Relaxed point defects in Ga27As26N (P1)

Each is one defect in a periodic cell, named by the atoms that it adds and removes. Nearby atoms may have rearranged, and its site needn't be the most stable one. Unless it was free, the lattice is the bulk crystal's, which may come from another functional.

Mo in place of one Ga atom (As52Ga53MoN2, atomic moments summing to 2.5 μB), loosely relaxed in r2SCAN:
108
Lattice="-13.7637 0.0011 0.0001 -5.7343 13.1321 0.0014 -1.1463 -5.314 -13.2642" pbc="T T T"
As -13.781 5.424 -12.865
As -6.896 5.435 -12.877
Ga -18.356 4.656 -12.768
Ga -11.464 4.676 -12.766
As -4.596 2.243 -12.372
As -11.463 2.262 -12.389
Ga -16.049 1.439 -12.253
Ga -9.167 1.456 -12.222
As -16.054 -0.945 -11.767
As -9.18 -0.945 -11.773
Ga -13.729 -1.738 -11.739
Ga -6.855 -1.741 -11.736
As -13.772 -4.164 -11.427
As -6.895 -4.164 -11.425
Ga -17.203 8.185 -11.318
Ga -10.317 8.222 -11.309
As -17.199 5.763 -10.922
As -10.316 5.801 -10.922
Ga -14.933 4.895 -10.758
Ga -8.05 4.93 -10.771
As -14.925 2.46 -10.351
Ga -12.593 1.749 -10.284
Ga -5.791 1.745 -10.284
As -8.113 2.527 -10.288
As -5.746 -0.654 -9.836
As -12.634 -0.647 -9.834
Ga -10.24 -1.387 -9.556
Ga -3.318 -1.293 -9.518
As -3.423 -3.784 -9.443
As -16.057 9.29 -9.445
Ga -13.777 8.43 -9.331
Ga -6.892 8.443 -9.33
As -13.759 6.018 -8.955
As -6.867 6.025 -8.954
Ga -18.328 5.192 -8.836
Ga -11.446 5.228 -8.84
As -11.333 2.809 -8.459
As -4.544 2.754 -8.451
Ga -16.074 1.68 -8.283
Mo -9.191 1.429 -8.241
N -9.208 -0.582 -7.958
N -2.322 -0.359 -7.985
Ga -7.19 -1.12 -7.871
Ga -14.136 -1.028 -7.883
As -19.577 9.646 -7.516
As -12.672 9.588 -7.504
Ga -17.264 8.788 -7.394
Ga -10.346 8.796 -7.391
As -17.236 6.363 -7.005
As -10.344 6.382 -7.005
Ga -14.952 5.494 -6.901
Ga -8.062 5.535 -6.89
As -8.116 3.098 -6.618
As -14.934 3.05 -6.537
Ga -12.598 2.349 -6.402
Ga -5.796 2.346 -6.397
Ga -10.248 -0.869 -6.192
Ga -3.326 -0.783 -6.247
As -12.64 -0.077 -6.137
As -5.751 -0.079 -6.135
As -16.062 9.881 -5.586
As -9.165 9.948 -5.607
Ga -13.793 9.013 -5.423
Ga -6.912 9.043 -5.431
As -13.79 6.6 -5.048
As -6.905 6.632 -5.035
Ga -4.605 5.846 -4.909
Ga -11.476 5.852 -4.914
As -11.467 3.445 -4.536
As -4.605 3.431 -4.548
Ga -16.052 2.644 -4.404
Ga -9.162 2.646 -4.442
As -9.174 0.212 -4.209
As -2.292 0.22 -4.205
Ga -13.736 -0.559 -3.995
Ga -6.854 -0.574 -3.998
As -12.637 10.151 -3.588
As -5.755 10.161 -3.585
Ga -17.214 9.395 -3.47
Ga -10.32 9.412 -3.493
As -17.215 6.975 -3.08
As -10.326 6.989 -3.089
Ga -14.928 6.147 -2.941
Ga -8.043 6.151 -2.932
As -14.92 3.747 -2.525
As -8.038 3.741 -2.546
Ga -5.733 2.946 -2.441
Ga -12.613 2.953 -2.441
Ga -10.316 -0.268 -2.062
Ga -3.436 -0.269 -2.061
As -12.621 0.533 -2.116
As -5.743 0.522 -2.116
As -16.062 10.467 -1.609
As -9.178 10.469 -1.614
Ga -13.764 9.662 -1.476
Ga -6.882 9.662 -1.477
As -13.778 7.254 -1.098
As -6.897 7.253 -1.078
Ga -11.467 6.487 -0.98
Ga -4.59 6.475 -0.973
As -11.464 4.07 -0.59
As -4.588 4.06 -0.586
Ga -9.168 3.26 -0.416
Ga -2.289 3.262 -0.401
As -9.182 0.832 -0.172
As -2.299 0.837 -0.172
Ga -13.767 0.031 -0.008
Ga -6.886 0.022 -0.004

Mo in place of one Ga atom (As52Ga53MoN2, charge +2, atomic moments summing to 1.1 μB), relaxed in r2SCAN:
108
Lattice="-13.7637 0.0011 0.0001 -5.7343 13.1321 0.0014 -1.1463 -5.314 -13.2642" pbc="T T T"
As -13.781 5.42 -12.866
As -6.893 5.42 -12.87
Ga -18.344 4.657 -12.765
Ga -11.466 4.668 -12.772
As -4.586 2.245 -12.387
As -11.463 2.256 -12.397
Ga -16.044 1.43 -12.264
Ga -9.179 1.426 -12.257
As -9.174 -0.955 -11.776
As -16.056 -0.948 -11.767
Ga -13.736 -1.745 -11.741
Ga -6.849 -1.748 -11.739
As -13.776 -4.169 -11.422
As -6.895 -4.171 -11.427
Ga -17.205 8.203 -11.313
Ga -10.316 8.221 -11.309
As -17.195 5.776 -10.921
As -10.317 5.788 -10.926
Ga -14.932 4.893 -10.76
Ga -8.05 4.938 -10.767
As -14.934 2.46 -10.354
Ga -12.617 1.722 -10.318
Ga -5.742 1.731 -10.298
As -8.085 2.487 -10.322
As -12.647 -0.654 -9.835
As -5.729 -0.657 -9.849
Ga -10.252 -1.353 -9.571
Ga -3.309 -1.301 -9.517
As -16.053 9.316 -9.437
As -9.158 9.344 -9.442
Ga -13.778 8.439 -9.336
Ga -6.896 8.439 -9.326
As -13.759 6.017 -8.955
As -6.859 6.011 -8.951
Ga -18.311 5.191 -8.834
Ga -11.441 5.242 -8.845
As -11.381 2.78 -8.451
As -4.526 2.756 -8.461
Mo -9.19 1.567 -8.257
Ga -16.061 1.657 -8.278
N -9.223 -0.395 -7.982
N -2.319 -0.371 -7.984
Ga -7.163 -1.074 -7.879
Ga -14.138 -1.038 -7.878
As -19.583 9.641 -7.513
As -12.69 9.62 -7.511
Ga -17.27 8.798 -7.396
Ga -10.357 8.811 -7.4
As -17.23 6.372 -7.009
As -10.354 6.383 -7.003
Ga -14.951 5.489 -6.896
Ga -8.071 5.541 -6.895
As -8.091 3.071 -6.571
As -14.945 3.049 -6.538
Ga -12.624 2.334 -6.36
Ga -5.74 2.335 -6.392
Ga -10.264 -0.824 -6.183
Ga -3.317 -0.794 -6.244
As -12.656 -0.083 -6.127
As -5.736 -0.078 -6.124
As -16.061 9.911 -5.606
As -9.17 9.941 -5.61
Ga -13.798 9.025 -5.426
Ga -6.919 9.033 -5.43
As -13.796 6.61 -5.053
As -6.908 6.616 -5.039
Ga -11.485 5.848 -4.905
Ga -4.599 5.844 -4.914
As -11.472 3.445 -4.526
As -4.597 3.436 -4.542
Ga -16.047 2.632 -4.396
Ga -9.178 2.635 -4.387
As -9.176 0.211 -4.194
As -2.293 0.209 -4.2
Ga -13.743 -0.572 -3.983
Ga -6.854 -0.574 -3.995
As -5.761 10.148 -3.585
As -12.638 10.15 -3.59
Ga -17.212 9.406 -3.48
Ga -10.323 9.408 -3.493
As -17.219 6.983 -3.09
As -10.329 6.987 -3.092
Ga -14.933 6.143 -2.942
Ga -8.048 6.143 -2.932
As -14.922 3.744 -2.525
As -8.03 3.739 -2.534
Ga -12.62 2.94 -2.425
Ga -5.727 2.937 -2.438
Ga -3.438 -0.273 -2.06
As -12.624 0.519 -2.108
As -5.745 0.516 -2.114
Ga -10.32 -0.276 -2.05
As -16.062 10.46 -1.611
As -9.179 10.464 -1.617
Ga -13.763 9.661 -1.478
Ga -6.883 9.659 -1.474
As -13.774 7.252 -1.107
As -6.897 7.251 -1.089
Ga -11.469 6.472 -0.982
Ga -4.587 6.467 -0.978
As -11.463 4.06 -0.586
As -4.584 4.055 -0.588
Ga -9.169 3.25 -0.411
Ga -2.285 3.252 -0.398
As -9.181 0.826 -0.167
As -2.299 0.826 -0.17
Ga -13.769 0.023 0
Ga -6.888 0.018 -0.007

Mo in place of one Ga atom (As52Ga53MoN2, charge +1, atomic moments summing to 1.8 μB), relaxed in HSE06:
108
Lattice="-13.7637 0.0011 0.0001 -5.7343 13.1321 0.0014 -1.1463 -5.314 -13.2642" pbc="T T T"
As -13.781 5.419 -12.869
As -6.893 5.418 -12.872
Ga -18.345 4.66 -12.766
Ga -11.469 4.669 -12.779
As -4.589 2.249 -12.377
As -11.468 2.257 -12.398
Ga -16.047 1.432 -12.254
Ga -9.185 1.431 -12.255
As -9.176 -0.954 -11.773
As -16.059 -0.95 -11.764
Ga -6.85 -1.753 -11.74
Ga -13.738 -1.749 -11.741
As -13.773 -4.173 -11.423
As -6.894 -4.175 -11.427
Ga -17.2 8.198 -11.321
Ga -10.312 8.221 -11.313
As -17.193 5.773 -10.92
As -10.32 5.786 -10.928
Ga -14.931 4.892 -10.766
Ga -8.052 4.943 -10.768
Ga -12.611 1.726 -10.315
Ga -5.747 1.731 -10.283
As -14.931 2.461 -10.348
As -8.093 2.489 -10.313
As -12.646 -0.656 -9.833
As -5.738 -0.661 -9.844
Ga -10.248 -1.356 -9.56
Ga -3.311 -1.3 -9.514
As -16.047 9.311 -9.441
As -9.158 9.344 -9.445
Ga -13.772 8.428 -9.334
Ga -6.894 8.441 -9.326
As -13.758 6.008 -8.955
As -6.854 6.013 -8.954
Ga -18.307 5.197 -8.833
Ga -11.437 5.241 -8.841
As -11.362 2.776 -8.452
As -4.523 2.76 -8.453
Mo -9.187 1.549 -8.259
Ga -16.064 1.662 -8.28
N -9.215 -0.406 -7.98
N -2.321 -0.369 -7.983
Ga -7.181 -1.084 -7.878
Ga -14.144 -1.038 -7.882
As -19.577 9.64 -7.512
As -12.689 9.614 -7.511
Ga -17.263 8.797 -7.397
Ga -10.354 8.81 -7.399
As -17.231 6.371 -7
As -10.352 6.382 -6.997
Ga -14.953 5.495 -6.898
Ga -8.069 5.542 -6.905
As -8.098 3.068 -6.576
As -14.942 3.051 -6.54
Ga -12.618 2.336 -6.365
Ga -5.753 2.332 -6.397
Ga -10.254 -0.831 -6.192
Ga -3.32 -0.792 -6.248
As -12.651 -0.085 -6.134
As -5.745 -0.084 -6.126
As -16.06 9.909 -5.602
As -9.174 9.944 -5.606
Ga -13.796 9.025 -5.426
Ga -6.922 9.033 -5.435
As -13.798 6.609 -5.049
As -6.912 6.615 -5.037
Ga -4.604 5.845 -4.909
Ga -11.488 5.855 -4.903
As -11.477 3.448 -4.524
As -4.596 3.433 -4.544
Ga -16.046 2.636 -4.399
Ga -9.184 2.638 -4.398
As -9.178 0.212 -4.2
As -2.296 0.212 -4.205
Ga -13.745 -0.572 -3.988
Ga -6.857 -0.575 -3.993
As -5.761 10.149 -3.59
As -12.64 10.151 -3.589
Ga -17.214 9.405 -3.478
Ga -10.324 9.415 -3.489
As -17.212 6.982 -3.088
As -10.327 6.992 -3.09
Ga -14.928 6.147 -2.938
Ga -8.048 6.148 -2.929
As -14.926 3.746 -2.522
As -8.031 3.741 -2.535
Ga -12.624 2.944 -2.427
Ga -5.728 2.941 -2.437
Ga -10.321 -0.273 -2.054
Ga -3.437 -0.271 -2.062
As -12.625 0.521 -2.114
As -5.743 0.52 -2.116
As -16.06 10.464 -1.611
As -9.175 10.468 -1.616
Ga -13.765 9.658 -1.478
Ga -6.884 9.657 -1.478
As -6.887 7.25 -1.082
As -13.777 7.253 -1.096
Ga -11.471 6.477 -0.989
Ga -4.579 6.474 -0.977
As -11.467 4.063 -0.586
As -4.586 4.06 -0.587
Ga -9.173 3.251 -0.412
Ga -2.29 3.254 -0.396
As -9.175 0.827 -0.171
As -2.295 0.828 -0.173
Ga -13.765 0.02 -0.004
Ga -6.883 0.013 -0.007

Mo in place of one Ga atom (As52Ga53MoN2, atomic moments summing to 2.5 μB), loosely relaxed in HSE06:
108
Lattice="-13.7637 0.0011 0.0001 -5.7343 13.1321 0.0014 -1.1463 -5.314 -13.2642" pbc="T T T"
As -13.78 5.425 -12.866
As -6.897 5.435 -12.871
Ga -18.354 4.659 -12.77
Ga -11.465 4.676 -12.765
As -4.59 2.248 -12.371
As -11.458 2.261 -12.391
Ga -16.045 1.438 -12.249
Ga -9.162 1.458 -12.218
As -16.06 -0.947 -11.765
As -9.184 -0.943 -11.765
Ga -13.73 -1.731 -11.738
Ga -6.86 -1.743 -11.735
As -13.77 -4.159 -11.431
As -6.895 -4.165 -11.426
Ga -17.205 8.183 -11.32
Ga -10.313 8.23 -11.31
As -17.199 5.76 -10.922
As -10.317 5.808 -10.925
Ga -14.934 4.888 -10.764
Ga -8.053 4.93 -10.768
Ga -5.79 1.746 -10.284
Ga -12.584 1.751 -10.282
As -14.92 2.458 -10.344
As -8.116 2.526 -10.275
As -5.753 -0.653 -9.836
As -12.632 -0.645 -9.829
Ga -10.24 -1.391 -9.547
Ga -3.323 -1.29 -9.514
As -3.421 -3.779 -9.439
As -16.055 9.283 -9.444
Ga -13.774 8.424 -9.332
Ga -6.888 8.451 -9.331
As -13.756 6.01 -8.961
As -6.863 6.035 -8.959
Ga -18.327 5.192 -8.836
Ga -11.44 5.227 -8.841
As -11.314 2.808 -8.458
As -4.538 2.757 -8.452
Ga -16.074 1.673 -8.282
Mo -9.19 1.425 -8.24
N -9.211 -0.587 -7.956
N -2.325 -0.362 -7.984
Ga -7.2 -1.122 -7.872
Ga -14.141 -1.029 -7.884
As -19.576 9.647 -7.511
As -12.674 9.588 -7.505
Ga -17.266 8.782 -7.394
Ga -10.347 8.797 -7.391
As -17.234 6.355 -7.004
As -10.339 6.382 -7.006
Ga -14.949 5.493 -6.903
Ga -8.058 5.532 -6.898
As -8.128 3.095 -6.624
As -14.938 3.049 -6.541
Ga -5.802 2.348 -6.405
Ga -12.596 2.351 -6.408
Ga -10.245 -0.873 -6.194
Ga -3.33 -0.778 -6.249
As -12.637 -0.077 -6.144
As -5.758 -0.078 -6.138
As -16.064 9.879 -5.588
As -9.169 9.955 -5.609
Ga -13.793 9.012 -5.425
Ga -6.916 9.042 -5.429
As -13.791 6.598 -5.044
As -6.909 6.628 -5.032
Ga -4.605 5.849 -4.905
Ga -11.475 5.856 -4.912
As -4.606 3.435 -4.556
As -11.472 3.449 -4.537
Ga -16.054 2.641 -4.406
Ga -9.166 2.646 -4.444
As -9.173 0.211 -4.214
As -2.292 0.215 -4.205
Ga -13.733 -0.558 -3.998
Ga -6.855 -0.576 -3.998
As -12.638 10.147 -3.59
As -5.755 10.16 -3.587
Ga -17.215 9.393 -3.471
Ga -10.32 9.418 -3.492
As -17.221 6.975 -3.068
As -10.334 6.997 -3.082
Ga -14.931 6.15 -2.937
Ga -8.049 6.154 -2.929
As -8.033 3.742 -2.551
As -14.923 3.749 -2.531
Ga -5.729 2.944 -2.443
Ga -12.615 2.953 -2.439
Ga -10.311 -0.266 -2.065
Ga -3.437 -0.268 -2.063
As -12.617 0.532 -2.119
As -5.744 0.521 -2.116
As -16.061 10.467 -1.613
As -9.179 10.47 -1.612
Ga -13.764 9.666 -1.477
Ga -6.883 9.667 -1.477
As -13.78 7.26 -1.097
As -6.896 7.258 -1.078
Ga -11.47 6.485 -0.974
Ga -4.591 6.471 -0.962
As -11.461 4.066 -0.589
As -4.587 4.054 -0.585
Ga -9.162 3.262 -0.416
Ga -2.287 3.26 -0.402
As -9.18 0.833 -0.171
As -2.297 0.835 -0.175
Ga -13.762 0.031 -0.012
Ga -6.885 0.02 -0.005

Mo in place of one Ga atom (As52Ga53MoN2, charge -1, atomic moments summing to 1.6 μB), loosely relaxed in HSE06:
108
Lattice="-13.7637 0.0011 0.0001 -5.7343 13.1321 0.0014 -1.1463 -5.314 -13.2642" pbc="T T T"
As -13.778 5.421 -12.862
As -6.896 5.431 -12.87
Ga -18.352 4.657 -12.775
Ga -11.459 4.667 -12.759
As -4.588 2.247 -12.374
As -11.461 2.256 -12.381
Ga -16.047 1.441 -12.254
Ga -9.155 1.469 -12.209
As -16.057 -0.945 -11.77
As -9.18 -0.939 -11.775
Ga -13.732 -1.734 -11.737
Ga -6.858 -1.741 -11.73
As -13.774 -4.165 -11.424
As -6.894 -4.167 -11.418
Ga -17.204 8.188 -11.311
Ga -10.314 8.212 -11.305
As -17.203 5.763 -10.922
As -10.313 5.789 -10.912
Ga -14.937 4.888 -10.755
Ga -8.053 4.879 -10.769
Ga -12.581 1.775 -10.254
Ga -5.806 1.765 -10.294
As -14.927 2.456 -10.349
As -8.129 2.487 -10.253
As -12.651 -0.637 -9.835
As -5.736 -0.642 -9.845
Ga -10.252 -1.352 -9.558
Ga -3.323 -1.287 -9.518
As -16.053 9.307 -9.45
As -3.422 -3.781 -9.443
Ga -13.778 8.422 -9.323
Ga -6.893 8.432 -9.324
As -13.745 6.001 -8.955
As -6.874 6.013 -8.956
Ga -18.331 5.191 -8.833
Ga -11.438 5.153 -8.831
As -4.541 2.755 -8.452
As -11.261 2.739 -8.447
Ga -16.082 1.679 -8.282
Mo -9.147 1.348 -8.224
N -9.203 -0.619 -7.954
N -2.331 -0.358 -7.984
Ga -7.186 -1.09 -7.882
Ga -14.148 -1.022 -7.884
As -19.577 9.649 -7.517
As -12.669 9.607 -7.51
Ga -17.259 8.802 -7.395
Ga -10.352 8.785 -7.395
As -17.239 6.373 -7.004
As -10.342 6.368 -7.016
Ga -14.96 5.491 -6.908
Ga -8.065 5.486 -6.887
As -8.133 3.054 -6.629
As -14.945 3.05 -6.536
Ga -12.596 2.371 -6.444
Ga -5.81 2.364 -6.4
Ga -10.262 -0.815 -6.203
Ga -3.334 -0.776 -6.248
As -12.662 -0.06 -6.139
As -5.748 -0.068 -6.134
As -16.068 9.918 -5.59
As -9.171 9.949 -5.612
Ga -13.802 9.028 -5.435
Ga -6.915 9.041 -5.434
As -13.795 6.608 -5.055
As -6.913 6.628 -5.044
Ga -11.477 5.848 -4.921
Ga -4.609 5.85 -4.907
Ga -9.159 2.658 -4.454
As -11.475 3.441 -4.543
As -4.602 3.436 -4.548
Ga -16.054 2.648 -4.402
As -9.179 0.225 -4.203
As -2.301 0.22 -4.199
Ga -13.742 -0.55 -4
Ga -6.861 -0.565 -4.003
As -12.638 10.155 -3.594
As -5.756 10.166 -3.591
Ga -17.211 9.403 -3.478
Ga -10.319 9.417 -3.493
As -17.211 6.981 -3.082
As -10.325 6.992 -3.096
Ga -14.922 6.154 -2.942
Ga -8.037 6.155 -2.931
As -8.041 3.743 -2.546
As -14.92 3.751 -2.523
Ga -12.609 2.958 -2.443
Ga -5.736 2.952 -2.442
Ga -10.309 -0.258 -2.061
Ga -3.441 -0.265 -2.058
As -12.62 0.536 -2.118
As -5.75 0.526 -2.114
As -16.056 10.474 -1.614
As -9.177 10.471 -1.612
Ga -13.76 9.665 -1.478
Ga -6.876 9.664 -1.478
As -13.768 7.256 -1.097
As -6.891 7.256 -1.077
Ga -11.454 6.49 -0.978
Ga -4.584 6.48 -0.973
As -11.463 4.07 -0.587
As -4.592 4.062 -0.584
Ga -9.16 3.269 -0.411
Ga -2.293 3.263 -0.4
As -9.181 0.838 -0.164
As -2.297 0.835 -0.169
Ga -13.76 0.026 -0.01
Ga -6.886 0.02 0.001

Mo in place of one Ga atom (As52Ga53MoN2, charge +3), loosely relaxed in HSE06:
108
Lattice="-13.7637 0.0011 0.0001 -5.7343 13.1321 0.0014 -1.1463 -5.314 -13.2642" pbc="T T T"
As -13.782 5.417 -12.871
As -6.886 5.412 -12.879
Ga -18.337 4.673 -12.765
Ga -11.474 4.683 -12.79
As -11.454 2.273 -12.38
As -4.592 2.259 -12.39
Ga -16.046 1.42 -12.255
Ga -9.2 1.378 -12.296
Ga -13.747 -1.765 -11.753
Ga -6.833 -1.772 -11.756
As -16.059 -0.956 -11.768
As -9.16 -0.979 -11.777
As -13.773 -4.184 -11.419
As -6.891 -4.186 -11.43
Ga -17.196 8.21 -11.317
Ga -10.308 8.233 -11.316
As -17.188 5.784 -10.92
As -10.323 5.785 -10.934
Ga -14.93 4.904 -10.772
Ga -8.046 4.987 -10.779
Ga -12.66 1.669 -10.363
Ga -5.685 1.685 -10.294
As -14.947 2.473 -10.339
As -8.115 2.482 -10.25
As -5.732 -0.687 -9.851
As -12.653 -0.679 -9.829
Ga -10.25 -1.34 -9.572
Ga -3.301 -1.311 -9.519
As -16.041 9.324 -9.436
As -9.159 9.341 -9.445
Ga -13.769 8.439 -9.338
Ga -6.899 8.448 -9.326
As -13.768 6.01 -8.952
As -6.845 6.008 -8.945
Ga -18.294 5.215 -8.835
Ga -11.444 5.299 -8.845
As -11.287 2.757 -8.45
As -4.539 2.779 -8.457
Ga -16.068 1.638 -8.279
Mo -9.194 1.62 -8.28
N -2.326 -0.38 -7.985
N -9.222 -0.298 -7.99
Ga -14.158 -1.058 -7.879
Ga -7.165 -1.064 -7.88
As -19.575 9.63 -7.51
As -12.701 9.624 -7.511
Ga -17.258 8.807 -7.397
Ga -10.36 8.83 -7.405
As -17.229 6.382 -6.999
As -10.356 6.387 -6.98
Ga -14.954 5.509 -6.892
Ga -8.064 5.586 -6.897
As -8.136 3.041 -6.638
As -14.962 3.06 -6.561
Ga -5.708 2.297 -6.384
Ga -12.668 2.293 -6.302
Ga -10.26 -0.803 -6.185
Ga -3.313 -0.807 -6.245
As -12.664 -0.112 -6.13
As -5.739 -0.101 -6.116
As -16.06 9.931 -5.609
As -9.178 9.933 -5.599
Ga -13.803 9.037 -5.425
Ga -6.925 9.034 -5.436
As -13.807 6.622 -5.045
As -6.906 6.614 -5.019
Ga -11.502 5.877 -4.889
Ga -4.595 5.855 -4.909
As -4.601 3.446 -4.545
As -11.47 3.464 -4.544
Ga -16.045 2.622 -4.402
Ga -9.2 2.607 -4.348
As -9.174 0.196 -4.191
As -2.303 0.203 -4.203
Ga -13.759 -0.583 -3.974
Ga -6.85 -0.585 -3.98
As -12.644 10.147 -3.587
As -5.763 10.139 -3.589
Ga -17.213 9.414 -3.48
Ga -10.331 9.418 -3.484
As -17.206 6.99 -3.092
As -10.327 6.997 -3.076
Ga -14.927 6.15 -2.933
Ga -8.056 6.147 -2.922
As -14.926 3.748 -2.534
As -8.017 3.742 -2.539
Ga -12.629 2.931 -2.43
Ga -5.716 2.931 -2.435
Ga -3.438 -0.274 -2.059
As -12.626 0.514 -2.113
As -5.74 0.518 -2.116
Ga -10.324 -0.273 -2.041
As -16.06 10.464 -1.612
As -9.174 10.466 -1.619
Ga -13.767 9.662 -1.479
Ga -6.887 9.658 -1.481
As -13.779 7.259 -1.088
As -6.877 7.252 -1.078
Ga -11.479 6.468 -0.982
Ga -4.57 6.467 -0.988
As -11.465 4.057 -0.591
As -4.574 4.059 -0.596
Ga -9.176 3.237 -0.421
Ga -2.283 3.244 -0.403
As -9.168 0.821 -0.167
As -2.292 0.821 -0.175
Ga -13.766 0.021 -0.002
Ga -6.878 0.01 -0.011

Mo in place of one Ga atom (As52Ga53MoN2, charge -3), loosely relaxed in HSE06:
108
Lattice="-13.7637 0.0011 0.0001 -5.7343 13.1321 0.0014 -1.1463 -5.314 -13.2642" pbc="T T T"
Ga -8.047 -5.29 -13.227
Ga -6.891 7.82 -13.233
Ga -18.373 4.666 -12.752
As -13.793 5.415 -12.848
As -6.934 5.401 -12.845
Ga -11.481 4.626 -12.741
As -11.485 2.213 -12.362
As -4.64 2.252 -12.364
Ga -16.103 1.439 -12.271
Ga -9.151 1.414 -12.258
Ga -13.775 -1.76 -11.81
As -16.055 -0.963 -11.842
As -9.216 -0.982 -11.825
Ga -6.888 -1.751 -11.746
As -13.784 -4.177 -11.399
As -6.884 -4.176 -11.391
Ga -10.313 8.17 -11.265
Ga -17.179 8.276 -11.193
As -10.327 5.733 -10.889
As -17.229 5.816 -10.903
Ga -8.07 4.769 -10.732
Ga -14.98 4.913 -10.742
As -15.018 2.482 -10.367
Ga -12.704 1.739 -10.268
Ga -5.862 1.728 -10.281
As -8.208 2.37 -10.25
As -5.526 -0.685 -9.971
As -12.803 -0.665 -9.908
Ga -3.204 -1.315 -9.563
Ga -10.329 -0.892 -9.522
As -10.326 -3.568 -9.426
As -9.13 9.32 -9.423
Ga -6.881 8.395 -9.293
Ga -13.856 8.498 -9.32
As -13.791 6.054 -8.954
As -6.894 5.962 -8.943
Ga -11.51 5.107 -8.822
Ga -4.576 5.192 -8.818
As -11.43 2.7 -8.449
As -4.597 2.746 -8.447
Ga -16.128 1.679 -8.279
Mo -9.191 0.986 -8.191
N -8.034 -0.223 -8.076
N -2.328 -0.36 -7.974
Ga -6.524 -1.287 -7.855
Ga -14.158 -1.011 -7.879
As -12.589 9.485 -7.475
As -19.575 9.655 -7.506
Ga -10.293 8.678 -7.37
Ga -17.211 8.912 -7.381
As -10.336 6.27 -7.006
As -17.264 6.449 -7.015
Ga -8.069 5.334 -6.884
Ga -15.01 5.527 -6.908
As -8.207 2.903 -6.628
As -15.028 3.087 -6.532
Ga -12.715 2.349 -6.425
Ga -5.861 2.314 -6.396
Ga -10.328 -0.368 -6.29
Ga -3.229 -0.792 -6.183
As -12.811 -0.057 -6.048
As -5.563 -0.084 -5.991
As -9.152 9.916 -5.595
As -16.072 10.149 -5.618
Ga -6.9 9.009 -5.434
Ga -13.874 9.101 -5.425
As -6.932 6.587 -5.076
As -13.826 6.653 -5.067
Ga -11.517 5.831 -4.917
Ga -4.614 5.858 -4.919
As -11.508 3.413 -4.556
As -4.641 3.436 -4.562
Ga -9.166 2.63 -4.424
Ga -2.336 2.644 -4.393
As -9.227 0.219 -4.076
As -2.303 0.223 -4.111
Ga -6.905 -0.562 -3.962
Ga -13.783 -0.555 -3.911
As -5.754 10.149 -3.584
As -12.645 10.157 -3.577
Ga -10.327 9.411 -3.482
Ga -17.172 9.452 -3.535
As -17.216 7.014 -3.105
As -10.349 6.985 -3.098
Ga -14.94 6.154 -2.955
Ga -8.054 6.157 -2.961
As -8.061 3.758 -2.57
Ga -5.769 2.963 -2.455
As -14.937 3.745 -2.53
Ga -12.624 2.937 -2.449
As -12.61 0.515 -2.059
As -5.782 0.538 -2.082
Ga -3.488 -0.268 -2.011
Ga -10.284 -0.252 -1.95
As -16.076 10.468 -1.586
As -9.196 10.462 -1.59
Ga -13.778 9.665 -1.465
Ga -6.885 9.658 -1.483
As -13.789 7.25 -1.098
As -6.914 7.256 -1.119
Ga -11.473 6.477 -0.972
Ga -4.602 6.501 -0.997
As -11.448 4.051 -0.617
As -4.623 4.075 -0.604
Ga -9.132 3.264 -0.448
Ga -2.339 3.251 -0.422
As -9.187 0.849 -0.074
As -2.315 0.824 -0.136
